Relaxed structures: amorphous SiO2/HfO2 with an oxide layer of 75% W and 25% Cs

Each slab has the added oxide between SiO2 below and HfO2 above. Learned potentials melted, quenched and relaxed it. DFT then relaxed only its middle, for up to 12 steps.

A slab (Cs2Hf24O115Si24W6), relaxed in r2SCAN:
171
Lattice="10.5 0 0 0 10.5 0 0 0 31" pbc="T T F"
O 3.967 4.629 5.319
O 3.258 1.998 5.555
O 1.226 3.705 5.611
O 4.621 7.228 5.652
Si 2.859 3.557 5.914
O 6.643 5.344 5.982
Si 5.016 5.669 6.066
O 6.356 9.007 6.317
O 9.648 1.973 6.383
O 9.304 4.615 6.362
O 8.404 7.239 6.42
O 3.869 9.921 6.371
O 8.76 9.915 6.544
Si 10.417 3.417 6.593
Si 4.815 8.59 6.586
Si 8.084 5.656 6.747
Si 3.644 0.997 6.801
Si 7.81 8.662 6.949
Si 8.967 0.831 7.331
O 5.014 1.647 7.39
O 2.965 3.715 7.526
O 4.716 5.544 7.644
O 2.458 1.23 7.943
O 7.546 1.38 7.89
O 0.539 3.223 8.112
O 4.599 8.04 8.116
O 2.336 6.853 8.3
O 8.011 5.58 8.376
Si 6.07 1.26 8.537
Si 2.073 2.758 8.478
Si 3.93 6.607 8.542
O 9.85 0.458 8.626
O 7.625 8.585 8.582
O 5.637 10.237 8.905
O 10.43 6.488 9.1
O 0.984 8.976 9.191
Si 1.237 7.389 9.378
Si 9.04 5.837 9.63
Si 6.535 9.132 9.663
O 6.044 2.279 9.768
Si 0.126 10.196 9.794
O 2.564 3.293 9.946
O 3.975 5.744 9.94
O 9.401 4.46 10.434
O 1.146 0.776 10.477
O 5.7 8.005 10.479
Si 3.474 4.401 10.743
O 8.396 6.847 10.729
O 7.169 10.085 10.814
O 1.773 7.268 10.905
O 9.682 9.65 10.978
Si 6.03 2.754 11.298
O 3.727 1.148 11.441
O 4.753 3.724 11.472
O 7.321 3.629 11.702
Si 8.865 4.05 11.923
W 2.186 0.724 12.034
O 2.596 5.03 11.957
Si 5.481 7.886 12.102
Si 2.559 6.65 12.167
O 6.092 1.515 12.345
Si 6.615 10.498 12.291
Si 8.321 6.86 12.369
O 4.081 7.168 12.4
O 9.695 2.846 12.599
O 2.376 9.619 12.595
Si 9.341 9.685 12.569
O 6.738 7.053 12.711
O 5.51 9.397 12.717
O 8.883 5.407 12.833
O 9.216 8.099 12.951
O 10.428 0.273 13.124
O 7.979 10.374 13.143
O 1.619 2.023 13.314
O 1.733 6.904 13.539
Si 10.497 1.859 13.632
Cs 5.204 4.222 14.608
O 10.054 2.055 15.136
W 1.99 6.394 15.32
O 1.632 4.712 15.484
O 7.355 5.825 15.481
O 3.676 6.519 15.641
O 4.452 1.347 15.719
O 10.251 9.918 15.919
O 7.243 1.31 16.22
O 1.058 7.402 16.503
Hf 9.129 1.24 16.756
W 5.591 1.212 17.021
O 9.029 7.613 17.005
W 7.331 6.417 17.121
Cs 2.002 2.107 17.156
O 6.423 7.886 17.177
W 10.37 8.784 17.295
O 5.299 10.186 17.847
O 5.954 5.319 17.936
O 1.455 9.489 18.023
O 9.11 10.127 18.015
O 5.273 2.601 18.084
O 9.261 2.621 18.067
O 8.54 5.513 18.309
O 10.242 8.217 19.45
Hf 9.151 4.15 19.515
Hf 5.311 4.323 19.514
O 3.633 0.484 19.648
O 7.163 0.582 19.638
O 0.529 5.548 19.63
O 3.35 5.644 19.635
O 3.374 3.273 19.719
O 3.76 8.459 19.743
O 0.641 3.164 19.773
O 7.188 3.54 19.816
O 7.166 8.489 19.838
O 0.208 0.268 19.929
Hf 5.453 9.758 19.919
Hf 2.037 9.773 19.974
Hf 8.827 9.821 20.052
W 1.963 4.546 20.319
O 5.585 5.947 20.822
O 8.825 5.908 21.011
Hf 0.039 7.072 21.078
Hf 3.768 7.101 21.146
Hf 3.721 1.802 21.212
Hf 7.166 1.953 21.171
Hf 7.209 7.096 21.25
Hf 0.183 1.74 21.268
O 5.438 0.662 21.436
O 8.85 0.711 21.534
O 9.06 3.189 21.525
O 1.848 8.348 21.491
O 2 0.711 21.552
O 5.346 3.21 21.561
O 1.929 5.81 21.67
O 5.4 8.387 21.697
O 8.989 8.421 21.696
O 1.999 3.275 21.752
O 0.182 2.054 23.321
O 3.687 2.055 23.326
O 7.184 2.057 23.324
O 0.185 7.304 23.321
O 3.687 7.305 23.324
O 7.18 7.305 23.326
O 0.187 4.58 23.516
O 3.688 4.582 23.517
O 7.181 4.583 23.518
O 0.185 9.832 23.516
O 3.687 9.831 23.517
O 7.183 9.833 23.516
Hf 1.937 3.466 23.804
Hf 5.434 3.465 23.808
Hf 8.934 3.466 23.806
Hf 1.935 8.717 23.803
Hf 5.435 8.715 23.807
Hf 8.934 8.717 23.805
Hf 0.186 0.804 24.905
Hf 3.687 0.801 24.908
Hf 7.186 0.802 24.908
Hf 0.186 6.052 24.905
Hf 3.687 6.051 24.908
Hf 7.184 6.051 24.91
O 1.931 2.097 25.278
O 5.439 2.095 25.284
O 8.937 2.096 25.28
O 1.938 4.904 25.331
O 5.433 4.901 25.339
O 8.934 4.902 25.332
O 1.932 7.346 25.274
O 5.435 7.344 25.282
O 8.937 7.343 25.275
O 1.938 10.156 25.329
O 5.436 10.153 25.335
O 8.934 10.154 25.331

A slab (Cs2Hf24O115Si24W6), relaxed in r2SCAN:
171
Lattice="10.5 0 0 0 10.5 0 0 0 31" pbc="T T F"
O 2.502 4.258 5.26
O 5.231 5.897 5.483
O 10.445 3.09 5.679
Si 3.899 4.96 5.91
O 7.493 2.953 6.104
O 7.966 6.501 6.139
O 4.702 3.563 6.238
Si 1.437 3.488 6.274
Si 9.06 3.06 6.619
Si 6.396 6.218 6.627
O 0.376 6.528 6.652
O 2.119 2.193 6.938
O 3.147 6.063 6.883
Si 6.14 3.351 6.987
Si 9.309 6.097 7.022
O 9.16 4.525 7.264
O 5.918 7.503 7.482
O 1.319 4.409 7.633
O 6.425 4.864 7.564
Si 1.668 5.991 7.573
O 9.197 1.808 7.653
O 5.834 2.175 8.056
O 5.696 10.062 8.221
O 3.481 0.656 8.302
Si 2.323 1.757 8.49
O 9.209 6.753 8.47
Si 6.169 8.598 8.642
Si 5.029 0.92 8.721
O 7.749 8.847 8.833
O 0.892 1.212 9.012
Si 9.854 1.72 9.135
O 1.892 6.64 9.052
O 2.932 2.849 9.522
Si 8.813 7.876 9.536
O 9.949 3.223 9.807
O 10.376 8.426 9.843
O 5.623 8.072 10.045
O 8.978 0.802 10.105
Si 1.131 7.522 10.139
O 4.95 1.312 10.287
Si 3.934 2.476 10.769
O 8.285 7.236 10.894
O 4.693 3.834 11.133
Si 9.956 3.562 11.403
O 1.749 7.513 11.549
Si 5.122 7.942 11.579
O 3.853 8.99 11.575
Si 8.549 0.944 11.732
O 9.518 5.11 11.675
O 4.642 6.386 11.705
O 6.904 5.101 11.752
O 3.056 1.877 11.994
O 0.977 3.494 11.976
Si 8.213 6.015 11.979
O 7.094 0.583 12.08
O 8.991 2.514 12.131
Si 5.325 4.967 12.086
O 9.723 0.029 12.441
Si 2.614 8.57 12.539
O 6.175 8.238 12.77
Si 1.915 2.578 12.923
O 1.587 9.702 12.947
O 8.152 6.68 13.448
Si 0.346 0.062 13.577
O 5.097 4.505 13.621
O 1.003 1.545 13.744
O 3.366 7.794 13.691
O 2.697 3.452 14.003
Si 7.118 7.809 14.053
Cs 5.44 0.753 14.325
O 0.848 7.043 14.527
O 7.927 9.092 14.633
Si 3.875 4.336 14.694
O 10.215 10.164 15.014
O 3.233 5.665 15.178
O 6.255 7.2 15.278
W 2.346 7.452 15.31
O 2.209 9.144 15.638
O 4.38 3.449 15.979
Cs 0.209 4.168 16.057
W 9.037 9.288 16.261
O 7.332 2.343 16.418
O 4.111 7.627 16.582
O 10.227 8.117 16.798
O 7.72 8.27 17.02
O 1.79 6.702 17.059
W 5.768 7.794 17.1
O 2.659 1.866 17.404
O 9.045 10.498 17.591
W 3.835 3.043 17.743
O 5.604 9.528 17.663
W 7.179 2.898 18.031
O 5.814 4.178 18.139
O 2.7 4.452 18.115
O 5.292 1.781 18.199
O 8.697 3.86 18.195
W 0.903 7.551 18.355
O 1.732 9.181 18.408
O 5.847 6.698 18.485
O 10.255 6.074 18.72
O 7.571 1.502 19.287
Hf 5.452 0.043 19.443
O 10.145 8.568 19.675
Hf 9.066 10.367 19.749
O 3.608 0.903 19.831
O 3.939 3.43 19.833
O 1.874 7.001 19.83
O 0.441 0.661 19.927
O 0.435 3.439 19.875
O 4.07 8.992 19.951
O 7.238 9.418 19.992
Hf 2.05 4.797 20.14
Hf 9.335 4.816 20.104
O 7.325 4.04 20.235
Hf 5.466 4.936 20.155
Hf 2.188 10.103 20.196
O 3.689 5.75 20.885
O 8.717 6.555 21.005
O 5.716 1.187 21.229
O 5.918 6.608 21.151
O 0.499 5.585 21.253
O 8.966 1.123 21.397
Hf 0.372 2.134 21.434
Hf 0.129 7.525 21.418
Hf 4.05 7.677 21.429
Hf 3.84 2.171 21.474
Hf 7.357 2.399 21.465
Hf 7.343 7.998 21.457
O 2.108 1.018 21.8
O 2.179 3.568 21.848
O 2.04 8.69 21.794
O 9.178 3.596 21.905
O 5.5 3.674 21.915
O 5.571 8.913 22.046
O 9.147 8.938 21.968
O 0.346 2.45 23.577
O 3.843 2.45 23.577
O 7.345 2.452 23.576
O 0.347 7.7 23.579
O 3.844 7.7 23.58
O 7.348 7.701 23.579
O 0.351 4.977 23.774
O 3.85 4.976 23.773
O 7.351 4.979 23.771
O 0.35 10.226 23.773
O 3.849 10.226 23.773
O 7.35 10.227 23.77
Hf 2.1 3.862 24.063
Hf 5.6 3.863 24.061
Hf 9.1 3.864 24.061
Hf 2.099 9.112 24.065
Hf 5.599 9.114 24.062
Hf 9.099 9.113 24.063
Hf 0.35 1.199 25.161
Hf 3.85 1.199 25.161
Hf 7.351 1.199 25.159
Hf 0.352 6.448 25.163
Hf 3.852 6.447 25.163
Hf 7.351 6.448 25.163
O 2.096 2.492 25.536
O 5.597 2.493 25.532
O 9.097 2.493 25.532
O 2.097 7.742 25.538
O 5.597 7.742 25.535
O 9.1 7.743 25.536
O 2.1 0.05 25.587
O 5.601 0.052 25.586
O 9.1 0.051 25.587
O 2.103 5.3 25.588
O 5.602 5.301 25.587
O 9.101 5.301 25.587

A slab (Cs2Hf24O115Si24W6), relaxed in r2SCAN:
171
Lattice="10.5 0 0 0 10.5 0 0 0 31" pbc="T T F"
O 4.016 4.548 5.468
O 9.2 5.596 5.54
O 5.059 8.904 5.548
O 1.372 5.433 5.587
O 3.246 7.139 5.647
O 6.581 5.103 5.674
O 7.426 7.683 5.713
O 5.934 2.507 5.831
O 7.062 10.428 5.786
O 8.515 2.015 5.935
O 2.529 9.743 5.926
O 0.161 3.307 6.108
Si 5.436 4.038 6.139
Si 2.9 5.617 6.055
Si 7.759 6.128 6.122
O 0.315 0.647 6.237
Si 3.629 8.592 6.219
Si 6.535 8.962 6.215
Si 0.003 4.905 6.261
Si 7.073 1.446 6.365
Si 9.963 1.967 6.637
Si 1.467 10.311 7.011
O 2.956 5.472 7.68
O 7.894 6.068 7.733
O 0.84 8.974 7.729
O 5.168 4.098 7.754
O 10.377 5.223 7.86
O 3.792 8.636 7.855
O 6.391 8.9 7.854
O 7.075 1.338 7.984
O 2.117 0.875 8.084
O 5.305 6.587 8.214
O 9.82 1.981 8.257
Si 4.356 5.309 8.479
O 4.625 1.343 8.563
Si 5.158 8.145 8.596
Si 9.157 5.873 8.713
Si 0.072 8.675 9.132
Si 6.096 1.592 9.232
O 9.661 7.343 9.191
Si 3.187 1.152 9.285
O 9.691 10.017 9.342
Si 9.818 1.103 9.596
O 6.512 3.039 9.873
O 8.644 4.863 9.884
O 4.057 5.254 10.051
O 5.072 8.286 10.183
O 3.19 2.454 10.283
O 1.126 8.546 10.342
O 3.033 10.392 10.29
O 6.103 0.503 10.434
O 8.563 1.424 10.543
O 0.6 1.533 10.502
Si 7.444 4.107 10.686
O 6.411 5.2 11.226
Si 2.101 9.46 11.239
Si 4.82 5.28 11.488
Si 4.661 8.225 11.757
Si 3.501 2.571 11.89
Si 5.832 0.449 12.031
O 8.067 3.411 12.029
O 3.108 8.526 12.038
Si 0.825 1.376 12.121
Si 8.434 1.837 12.099
O 4.147 4.018 12.261
O 4.76 6.694 12.274
O 1.245 10.326 12.31
O 4.579 1.434 12.361
O 5.567 9.397 12.451
O 2.039 2.34 12.594
O 7.216 0.98 12.762
O 9.875 1.637 12.838
Cs 7.567 3.173 15.601
O 3.951 10.315 15.554
Cs 8.365 9.091 15.888
O 5.068 4.548 16.194
O 2.205 8.518 16.494
O 6.76 0.897 17.002
W 3.106 10.057 17.027
O 1.683 0.672 17.245
O 9.463 0.928 17.347
O 9.162 4.231 17.65
O 0.399 6.351 17.737
O 8.261 6.96 17.769
W 4.998 4.926 17.873
O 4.35 0.68 18.046
O 3.325 5.886 17.969
O 5.892 6.461 18.054
Hf 2.089 7.344 18.149
W 0.149 0.589 18.533
W 9.358 5.721 18.477
O 0.416 9.208 18.548
W 6.118 0.45 18.557
O 6.274 3.773 18.559
O 3.5 8.861 18.55
O 6.867 9.297 18.592
O 3.767 3.574 18.911
O 0.678 2.184 19.239
Hf 7.017 7.475 19.511
O 6.924 1.508 19.778
O 7.796 5.503 19.911
O 9.604 0.204 20.142
O 10.154 5.368 20.168
O 1.845 7.586 20.232
O 9.028 7.745 20.169
O 5.166 7.641 20.341
O 5.108 10.304 20.335
O 2.078 4.89 20.471
O 5.167 5.054 20.471
O 1.892 10.172 20.465
Hf 6.981 3.591 20.605
O 8.928 2.997 20.686
W 3.668 3.834 20.672
Hf 0.126 8.839 20.674
Hf 3.642 8.947 20.668
Hf 0.385 3.512 20.825
O 4.974 2.617 21.228
O 2.422 2.548 21.267
Hf 8.872 6.206 21.787
O 7.157 7.316 21.754
Hf 8.845 1.149 21.938
Hf 5.679 0.8 21.991
Hf 1.835 6.29 21.984
Hf 5.355 6.402 22.008
Hf 1.782 0.814 22.072
O 0.161 2.061 22.247
O 0.118 7.37 22.154
O 3.537 7.488 22.216
O 7.166 2.205 22.251
O 3.657 4.873 22.428
O 7.163 4.857 22.353
O 0.136 10.035 22.425
O 7.303 10.19 22.387
O 3.683 10.319 22.422
O 0.252 4.808 22.47
O 1.931 0.774 24.093
O 5.434 0.773 24.09
O 8.93 0.774 24.095
O 1.932 6.022 24.081
O 5.434 6.023 24.08
O 8.932 6.022 24.08
O 1.932 3.493 24.28
O 5.429 3.495 24.281
O 8.93 3.495 24.282
O 1.932 8.748 24.285
O 5.43 8.747 24.284
O 8.932 8.747 24.285
Hf 0.182 4.609 24.562
Hf 3.681 4.608 24.564
Hf 7.18 4.609 24.563
Hf 0.182 9.862 24.577
Hf 3.682 9.86 24.575
Hf 7.181 9.861 24.576
Hf 1.931 2.025 25.675
Hf 5.431 2.023 25.674
Hf 8.93 2.027 25.676
Hf 1.931 7.27 25.667
Hf 5.43 7.27 25.667
Hf 8.93 7.269 25.667
O 3.685 0.726 26.049
O 0.181 5.974 26.037
O 3.682 5.974 26.037
O 7.184 5.975 26.037
O 0.182 0.728 26.052
O 7.179 0.728 26.051
O 0.181 3.17 26.092
O 3.679 3.168 26.095
O 7.179 3.17 26.093
O 0.181 8.414 26.096
O 3.68 8.414 26.097
O 7.179 8.415 26.096

A slab (Cs2Hf24O115Si24W6), relaxed in r2SCAN:
171
Lattice="10.5 0 0 0 10.5 0 0 0 31" pbc="T T F"
O 6.726 3.791 5.298
O 4.233 2.712 5.368
O 1.91 1.123 5.758
O 9.252 4.657 5.794
Si 5.255 3.833 5.983
O 4.84 5.424 5.962
O 0.233 6.815 6.111
O 0.331 9.541 6.133
Si 3.357 1.663 6.284
Si 7.985 3.82 6.326
O 4.16 0.255 6.512
O 8.288 2.269 6.645
O 8.543 8.26 6.587
Si 10.364 5.351 6.75
Si 10.164 8.204 6.746
Si 1.011 0.326 6.859
O 1.026 4.237 6.893
O 6.202 9.382 6.986
O 4.175 7.852 7.118
Si 4.406 6.244 7.328
Si 4.647 9.438 7.365
O 10.489 1.35 7.565
O 2.946 2.609 7.565
O 5.408 3.419 7.58
Si 7.622 9.087 7.64
O 7.623 4.59 7.716
O 3.037 5.492 7.719
Si 8.918 1.454 7.883
Si 2.288 4.052 7.894
O 8.337 10.475 7.977
O 1.908 10.267 8.083
O 9.9 5.67 8.282
O 10.433 8.205 8.361
O 5.475 5.844 8.536
Si 6.268 4.406 8.569
O 4.267 9.809 8.906
O 7.386 8.302 9.025
O 8.599 2.178 9.28
Si 10.288 6.881 9.288
Si 2.811 10.244 9.443
O 2.091 3.953 9.49
O 6.165 3.703 9.996
O 2.638 1.192 10.129
O 1.017 6.228 10.089
O 10.183 4.054 10.461
O 9.183 7.225 10.46
Si 7.84 8.11 10.534
Si 9.204 2.823 10.674
Si 1.226 4.617 10.688
O 2.633 9.21 10.708
O 8.099 9.574 11.192
O 6.633 7.376 11.344
Si 6.58 3.054 11.4
O 6.739 1.405 11.466
O 9.402 1.415 11.543
Si 2.213 1.642 11.624
O 8.088 3.567 11.631
O 1.336 2.932 11.759
Si 8.069 0.519 11.873
O 1.945 5.236 12.053
Si 2.367 9.375 12.309
O 1.578 0.312 12.406
O 3.68 1.911 12.363
O 4.161 6.694 12.397
O 5.568 3.601 12.533
O 1.76 7.919 12.7
Si 2.568 6.499 12.795
W 5.921 7.095 13.074
O 8.108 0.243 13.501
O 3.557 9.585 13.455
O 7.148 6.004 13.567
O 6.351 8.759 13.584
W 4.573 2.587 13.819
O 5.982 1.672 14.226
Cs 10.163 2.984 14.299
O 2.521 6.058 14.377
O 5.036 6.664 14.845
O 3.49 1.379 14.854
O 4.246 4.089 14.857
W 7.042 10.14 14.928
Si 3.717 10.25 14.941
Si 3.834 5.675 15.238
O 5.256 9.999 15.483
O 7.899 8.893 15.716
O 7.553 0.944 16.133
O 2.759 9.656 16.071
O 3.477 5.699 16.799
Cs 7.247 6.253 16.94
O 7.928 3.382 17.211
O 1.522 3.975 17.494
O 1.016 7.825 17.465
O 1.309 0.953 17.607
W 7.758 1.771 17.857
Hf 2.039 9.446 17.869
Hf 2.137 6.349 18.092
O 9.26 0.78 18.173
O 3.635 1.838 18.288
O 3.418 7.927 18.341
O 6.166 1.171 18.445
W 1.936 2.476 18.363
O 8.173 2.344 19.728
O 3.118 9.984 19.677
O 0.662 2.264 19.79
O 8.47 6.843 19.794
Hf 4.672 0.952 19.945
O 2.74 3.467 19.87
O 3.036 6.051 19.931
O 0.55 6.759 19.898
O 0.511 9.556 19.964
O 5.656 9.594 20.007
O 5.608 6.253 20.061
O 8.571 9.524 20.116
Hf 9.604 0.889 20.226
O 5.456 2.888 20.243
Hf 4.39 7.989 20.188
W 9.655 7.982 20.516
Hf 4.401 4.578 20.57
O 3.039 1.207 21.442
Hf 7.132 2.806 21.488
O 8.145 4.509 21.466
Hf 7.153 6.196 21.514
Hf 1.943 9.956 21.456
Hf 1.734 2.872 21.568
Hf 1.707 6.183 21.564
O 2.932 8.105 21.558
Hf 7.021 9.739 21.577
O 8.26 0.971 21.766
O 5.735 0.895 21.87
O 0.487 0.987 21.95
O 0.531 4.539 21.953
O 3.061 4.565 22.038
O 0.387 7.945 22.02
O 8.409 7.911 21.977
O 5.765 8.01 21.98
O 5.746 4.605 22.077
O 1.636 2.77 23.655
O 6.886 2.773 23.655
O 1.634 6.26 23.657
O 6.885 6.263 23.657
O 1.632 9.761 23.653
O 6.882 9.766 23.651
O 9.607 2.764 23.849
O 4.354 9.759 23.849
O 9.605 9.764 23.843
O 4.358 2.763 23.855
O 4.356 6.261 23.856
O 9.606 6.263 23.853
Hf 0.22 1.014 24.135
Hf 5.467 1.011 24.137
Hf 0.223 4.513 24.139
Hf 5.473 4.513 24.143
Hf 0.219 8.013 24.136
Hf 5.468 8.011 24.139
Hf 2.884 2.76 25.242
Hf 8.134 2.762 25.239
Hf 2.882 6.258 25.244
Hf 8.134 6.263 25.242
Hf 2.881 9.757 25.24
Hf 8.133 9.763 25.235
O 1.586 1.014 25.609
O 6.837 1.016 25.608
O 1.589 4.513 25.617
O 6.84 4.516 25.618
O 1.585 8.01 25.612
O 6.838 8.017 25.61
O 4.026 1.005 25.662
O 9.278 1.011 25.66
O 4.032 4.508 25.669
O 9.281 4.511 25.663
O 4.027 8.01 25.667
O 9.278 8.016 25.661

A slab (Cs2Hf24O115Si24W6), relaxed in r2SCAN:
171
Lattice="10.5 0 0 0 10.5 0 0 0 31" pbc="T T F"
O 2.177 1.953 5.098
O 4.917 3.121 5.359
O 10.025 1.533 5.516
O 7.594 2.522 5.612
O 1.139 9.95 5.617
O 7.888 10.375 5.745
Si 1.027 1.058 5.876
Si 3.613 2.255 5.87
O 4.228 0.771 6.044
O 7.317 7.693 6.142
Si 8.544 1.323 6.16
Si 6.32 3.353 6.197
O 6.665 4.953 6.204
O 0.892 7.412 6.356
O 9.104 5.886 6.477
O 3.289 8.769 6.495
O 0.946 4.78 6.698
Si 1.653 8.799 6.665
Si 7.343 9.203 6.745
Si 7.544 6.204 6.784
Si 0.102 6.146 7.006
Si 4.272 9.977 7.014
O 5.803 9.532 7.136
O 3.107 3.1 7.17
O 1.308 1.248 7.481
O 6.145 2.661 7.675
Si 2.081 4.221 7.706
O 8.712 1.345 7.805
O 8.376 9.32 8.025
O 3.034 5.487 8.061
O 1.35 9.315 8.206
O 3.615 0.023 8.399
O 7.179 6.339 8.363
Si 2.012 0.276 8.593
O 10.498 6.438 8.586
Si 8.544 0.18 8.929
O 5.274 4.495 9.046
O 1.477 3.731 9.147
Si 5.732 2.974 9.205
Si 4.076 5.513 9.305
O 4.769 6.979 9.379
O 7.039 0.366 9.501
Si 6.37 7.042 9.703
O 4.52 2.135 9.893
O 9.678 0.144 10.062
O 2.167 0.827 10.085
O 7.02 2.866 10.175
Si 10.216 6.229 10.15
O 6.651 8.544 10.401
O 8.99 5.21 10.47
Si 1.837 4.303 10.639
O 3.344 4.92 10.637
Si 3.704 0.984 10.703
Si 6.242 10.157 10.713
O 4.629 10.145 10.757
O 0.965 5.616 10.943
O 6.57 5.993 10.925
O 9.945 7.66 10.855
Si 7.868 5.362 11.637
Si 9.697 0.358 11.7
Si 7.413 2.342 11.664
O 1.526 3.215 11.775
O 6.558 0.876 11.872
O 8.89 1.75 11.946
O 0.665 0.684 12.24
O 3.303 1.408 12.215
O 7.534 3.908 12.348
O 9.033 9.494 12.348
Si 9.418 7.888 12.371
Si 1.772 1.816 12.588
O 8.381 6.606 12.636
O 0.026 7.692 13.557
O 2.378 9.547 13.791
O 5.841 2.532 14.137
O 1.696 2.153 14.171
O 4.256 7.689 14.885
O 4.72 10.467 14.926
O 10.424 0.256 15.139
Cs 2.922 4.974 15.081
O 9.854 3.229 15.17
W 3.311 9.119 15.172
O 7.545 0.568 15.346
W 5.886 1.283 15.329
O 8.764 8.704 15.297
W 10.429 7.858 15.433
Cs 7.468 4.973 15.46
W 0.433 1.949 15.59
O 1.744 7.845 15.794
O 10.022 6.304 15.996
W 8.861 10.198 16.581
O 5.501 2.068 16.866
O 1.552 2.322 16.92
O 2.891 9.829 16.851
O 9.371 1.38 17.107
O 5.17 5.688 17.065
O 10.399 9.02 17.142
O 7.725 9.659 17.715
Hf 1.802 8.702 18.167
O 2.997 4.615 18.254
O 3.388 7.438 18.298
O 7.319 3.862 18.418
O 10.449 3.972 18.358
W 4.292 5.85 18.541
O 3.658 1.832 19.036
Hf 5.586 2.597 18.985
O 7.218 1.401 19.087
Hf 8.938 2.686 19.119
Hf 1.794 2.85 19.089
O 0.201 1.534 19.181
O 1.119 7.213 19.436
O 8.753 6.836 19.632
O 5.633 6.942 19.575
O 5.24 4.508 19.652
O 1.921 9.878 19.713
Hf 0.056 5.425 19.759
Hf 7.25 5.467 19.813
O 8.937 9.79 20.326
O 5.371 9.856 20.294
O 1.518 4.284 20.418
O 8.876 4.33 20.401
Hf 3.679 0.473 20.737
Hf 7.16 0.24 20.826
Hf 0.135 0.372 20.853
O 5.421 1.887 20.922
O 1.923 1.707 21.013
O 8.912 1.767 21.01
Hf 1.91 7.702 21.386
Hf 5.267 7.922 21.363
Hf 8.959 7.944 21.369
O 7.035 6.186 21.639
O 0.078 6.327 21.649
O 3.594 6.432 21.55
O 3.462 9.002 21.593
O 7.124 8.791 21.726
O 0.296 8.937 21.71
O 3.627 3.639 22.547
O 7.101 3.61 22.54
O 0.105 3.614 22.627
O 7.103 1.024 22.724
O 3.712 1.06 22.708
O 0.115 1.082 22.756
Hf 1.865 2.695 22.933
Hf 5.355 2.671 22.961
Hf 8.859 2.677 22.963
O 5.348 7.098 23.348
O 1.846 7.099 23.354
O 8.86 7.095 23.353
Hf 0.118 5.561 23.552
Hf 3.618 5.564 23.551
Hf 7.123 5.562 23.55
O 1.867 4.576 24.049
O 5.368 4.578 24.048
O 1.851 9.669 24.03
O 5.356 9.671 24.019
O 8.851 9.665 24.033
O 8.867 4.572 24.058
Hf 0.097 0.268 24.578
Hf 3.598 0.27 24.567
Hf 7.099 0.27 24.579
O 1.857 1.606 24.733
O 5.355 1.605 24.735
O 8.858 1.602 24.751
Hf 1.854 8.001 25.159
Hf 5.354 8.006 25.154
Hf 8.857 7.998 25.161
O 0.108 6.747 25.297
O 3.607 6.751 25.291
O 7.108 6.753 25.288
O 0.103 9.188 25.879
O 3.61 9.192 25.871
O 7.097 9.191 25.879
